Relaxed point defects in ZnP2I (P21/c)

Each is one defect in a periodic cell, named by the atoms that it adds and removes. Nearby atoms may have rearranged, and its site needn't be the most stable one. Unless it was free, the lattice is the bulk crystal's, which may come from another functional.

Si in place of one P atom (I16P31SiZn16, charge -1), relaxed in r2SCAN+rVV10:
64
Lattice="1.5512 9.2645 -7.4678 -1.5512 9.2645 7.4678 10.079 0 6.9003" pbc="T T T"
I 2.518 9.766 -4.685
Si 5.985 9.866 -3.299
P 4.759 8.272 -2.271
P 7.645 10.627 -2
P 6.384 7.543 -1.022
P 6.425 12.173 -1.012
I 1.734 6.391 -0.886
I 1.779 11.062 -0.909
I 1.778 15.704 -0.898
Zn 3.584 4.728 -0.474
Zn 3.572 9.322 -0.489
Zn 3.602 13.99 -0.493
Zn 8.056 9.185 -0.124
I 9.826 7.427 0.349
P 5.224 6.353 0.444
P 5.228 10.99 0.43
P 3.995 3.289 1.435
P 4.012 7.905 1.45
P 4.011 12.542 1.436
P 6.828 5.583 1.717
P 6.842 10.229 1.71
P 6.845 14.846 1.704
P 5.619 4.032 2.721
P 5.633 8.678 2.716
P 5.629 13.307 2.715
I 1.018 9.757 2.82
I 1.023 14.381 2.818
I 0.999 5.166 2.852
Zn 2.874 2.131 3.252
Zn 2.815 6.853 3.271
Zn 2.804 11.496 3.255
Zn 2.782 16.153 3.269
Zn 7.278 7.028 3.626
Zn 7.273 11.673 3.625
Zn 7.251 16.335 3.599
Zn 7.27 2.399 3.654
I 9.059 4.147 4.078
I 9.06 8.77 4.069
I 9.05 13.402 4.111
P 4.449 5.21 4.18
P 4.451 9.849 4.173
P 4.448 14.492 4.16
P 3.241 3.662 5.181
P 3.249 8.296 5.185
P 3.24 12.939 5.171
P 6.078 5.977 5.444
P 6.067 10.621 5.444
P 6.061 15.264 5.436
P 4.855 12.177 6.447
P 4.869 7.53 6.453
I 0.256 11.066 6.536
Zn 2.044 9.339 7.019
Zn 6.499 4.527 7.367
Zn 6.503 9.199 7.371
Zn 6.501 13.831 7.357
I 8.302 7.48 7.802
I 8.299 12.104 7.811
I 8.341 2.894 7.866
P 3.682 6.338 7.894
P 3.676 11.002 7.912
P 2.496 7.895 8.91
P 5.302 10.236 9.17
P 4.103 8.671 10.168
I 7.527 8.755 11.553

Si in place of one P atom (I16P31SiZn16, charge +1), relaxed in r2SCAN+rVV10:
64
Lattice="1.5512 9.2645 -7.4678 -1.5512 9.2645 7.4678 10.079 0 6.9003" pbc="T T T"
I 2.659 9.721 -4.697
Si 5.942 9.874 -3.203
P 4.691 8.267 -2.253
P 7.645 10.661 -1.954
P 6.339 7.546 -0.992
I 1.79 11.112 -0.96
I 1.768 15.692 -0.952
P 6.453 12.19 -0.922
I 1.73 6.415 -0.842
Zn 3.547 4.693 -0.482
Zn 3.541 13.958 -0.476
Zn 3.494 9.309 -0.436
Zn 8.031 9.173 -0.085
I 9.836 7.466 0.364
P 5.21 6.327 0.476
P 5.203 10.989 0.461
P 4.057 3.274 1.445
P 3.996 7.88 1.476
P 3.997 12.563 1.457
P 6.854 5.589 1.733
P 6.813 10.219 1.731
P 6.815 14.92 1.742
P 5.692 3.993 2.735
P 5.622 8.661 2.74
P 5.619 13.337 2.723
I 1.013 9.739 2.787
I 0.987 14.386 2.817
I 1.095 4.932 2.852
Zn 2.666 2.419 3.234
Zn 2.767 16.133 3.238
Zn 2.835 6.772 3.284
Zn 2.757 11.51 3.255
Zn 7.326 7.034 3.643
Zn 7.295 11.656 3.638
Zn 7.197 16.406 3.64
Zn 7.39 2.309 3.698
I 9.063 4.173 4.119
I 9.072 8.808 4.107
P 4.509 5.173 4.193
P 4.427 9.853 4.163
I 8.99 13.469 4.156
P 4.431 14.514 4.167
P 3.301 3.651 5.233
P 3.237 8.282 5.162
P 3.227 12.953 5.163
P 6.048 10.618 5.436
P 6.103 5.985 5.462
P 6.036 15.299 5.455
P 4.862 7.538 6.44
P 4.861 12.198 6.424
I 0.253 11.122 6.52
Zn 2.013 9.359 6.947
Zn 6.58 4.644 7.446
Zn 6.535 9.199 7.357
Zn 6.528 13.842 7.366
I 8.327 2.885 7.915
P 3.666 6.365 7.883
I 8.284 7.431 7.859
P 3.694 11.003 7.878
I 8.267 12.053 7.85
P 2.415 7.91 8.856
P 5.296 10.234 9.155
P 3.97 8.78 10.134
I 7.45 8.867 11.561

Si in place of one P atom (I16P31SiZn16, atomic moments summing to 0.6 μB), relaxed in r2SCAN+rVV10:
64
Lattice="1.5512 9.2645 -7.4678 -1.5512 9.2645 7.4678 10.079 0 6.9003" pbc="T T T"
I 2.606 9.714 -4.7
Si 5.986 9.854 -3.249
P 4.739 8.261 -2.263
P 7.661 10.647 -1.983
P 6.373 7.537 -1.006
I 1.789 11.072 -0.952
P 6.442 12.179 -0.978
I 1.74 6.402 -0.874
I 1.783 15.696 -0.934
Zn 3.569 4.706 -0.477
Zn 3.544 9.314 -0.471
Zn 3.578 13.973 -0.483
Zn 8.054 9.175 -0.111
I 9.841 7.44 0.351
P 5.225 10.986 0.439
P 5.22 6.335 0.458
P 4.03 3.268 1.441
P 4.013 12.547 1.441
P 4.014 7.896 1.458
P 6.845 5.58 1.719
P 6.841 10.224 1.712
P 6.839 14.878 1.712
P 5.653 4.016 2.728
P 5.64 8.669 2.722
P 5.631 13.321 2.713
I 1.057 5.065 2.838
I 1.022 9.748 2.802
I 1.013 14.377 2.816
Zn 2.776 16.146 3.244
Zn 2.821 2.217 3.253
Zn 2.811 6.838 3.272
Zn 2.79 11.5 3.252
Zn 7.312 7.021 3.628
Zn 7.29 11.668 3.622
Zn 7.233 16.363 3.611
Zn 7.324 2.384 3.664
I 9.08 4.167 4.086
I 9.07 8.785 4.081
I 9.03 13.438 4.12
P 4.476 5.201 4.179
P 4.452 9.851 4.164
P 4.447 14.502 4.159
P 3.27 3.659 5.198
P 3.254 8.294 5.172
P 3.242 12.945 5.166
P 6.095 5.979 5.446
P 6.071 10.62 5.435
P 6.059 15.275 5.441
P 4.877 7.536 6.442
P 4.87 12.187 6.432
I 0.257 11.09 6.521
Zn 2.036 9.351 6.979
Zn 6.53 4.565 7.388
Zn 6.533 9.2 7.362
Zn 6.526 13.831 7.358
I 8.307 7.461 7.827
I 8.294 12.072 7.823
I 8.348 2.897 7.882
P 3.682 6.348 7.878
P 3.698 10.999 7.889
P 2.466 7.899 8.875
P 5.315 10.241 9.161
P 4.053 8.72 10.139
I 7.496 8.799 11.559
